Relaxed surfaces of Rb6Cr2Se7 (C2)

Miller indices refer to the conventional cell with roughly a = 15.0 Å, b = 7.1 Å, c = 9.8 Å, beta = 101.5°. A slab's termination, or an adsorbate's site, needn't be the most stable one. Unless it was free, the lattice is the bulk crystal's, which may come from another functional.

A (110) slab (4 Cr, 12 Rb and 14 Se atoms, net moment 8 μB), relaxed in r2SCAN+rVV10 with the first 11 atoms held:
30
Lattice="8.3877 0 0 -2.0245 9.9626 0 0 0 27.457" pbc="T T F"
Se 6.654 2.457 11.387
Rb 4.328 5.077 11.355
Se -1.455 7.269 11.954
Se 1.764 1.424 12.719
Rb 1.609 8.574 13.122
Rb 0.294 4.532 13.267
Rb 4.513 2.605 14.19
Se 3.145 5.872 14.639
Rb 6.281 6.553 15.349
Se 4.025 9.488 15.567
Rb 1.025 0.631 15.911
Rb 7.089 3.328 8.08
Se 5.959 6.49 8.404
Rb 0.826 6.858 9.177
Se 0.469 0.079 9.285
Rb 3.885 1.104 9.841
Se 1.514 3.594 9.817
Cr 5.79 8.031 10.087
Se 3.548 8.298 10.504
Cr 0.424 1.817 10.889
Se 7.07 3.206 16.125
Cr 2.973 7.464 16.359
Se 0.712 7.667 16.753
Cr 6.061 1.337 17.156
Rb 1.613 4.309 17.518
Se 3.863 1.797 17.613
Se 4.125 6.735 18.206
Se 7.354 1.143 19.036
Rb -1.414 8.383 19.23
Rb 5.666 4.036 19.294

A (010) slab (6 Cr, 18 Rb and 21 Se atoms, net moment 12 μB), relaxed in r2SCAN+rVV10 with the first 25 atoms held:
45
Lattice="10.1662 0 0 3.3406 14.9359 0 0 0 26.9306" pbc="T T F"
Se 9.122 2.806 11.271
Se 4.385 12.13 11.271
Se 2.753 0.678 11.408
Rb 8.512 6.082 11.384
Rb 4.995 8.854 11.384
Se 10.754 14.258 11.408
Rb 5.783 2.288 12.112
Se 5.038 5.643 12.08
Se 8.469 9.293 12.08
Rb 7.723 12.648 12.112
Se 1.67 7.468 12.262
Cr 3.44 6.514 13.569
Cr 10.067 8.422 13.569
Rb 9.752 3.338 14.54
Rb 3.755 11.598 14.54
Se 2.714 4.662 14.705
Se 10.792 10.274 14.705
Rb 3.325 1.386 14.818
Se 9.083 6.79 14.842
Se 4.424 8.146 14.842
Rb 10.182 13.55 14.818
Se 6.798 1.825 15.515
Rb 6.053 5.18 15.546
Rb 7.454 9.756 15.546
Se 6.709 13.11 15.515
Rb 3.506 1.48 8.117
Rb 10.001 13.456 8.117
Se 6.845 1.767 8.621
Se 6.662 13.169 8.621
Se 0 0 8.778
Cr 8.427 0.968 10.084
Cr 5.08 13.968 10.084
Rb 2.056 3.947 11.231
Rb 11.451 10.989 11.231
Se 0 0 15.793
Cr 8.368 0.98 17.046
Cr 5.139 13.956 17.046
Rb 1.614 3.941 17.808
Rb 11.893 10.994 17.808
Se 2.733 0.761 18.254
Se 8.84 2.816 18.316
Se 4.666 12.12 18.316
Se 10.774 14.175 18.254
Rb 5.676 2.028 18.949
Rb 7.831 12.908 18.949
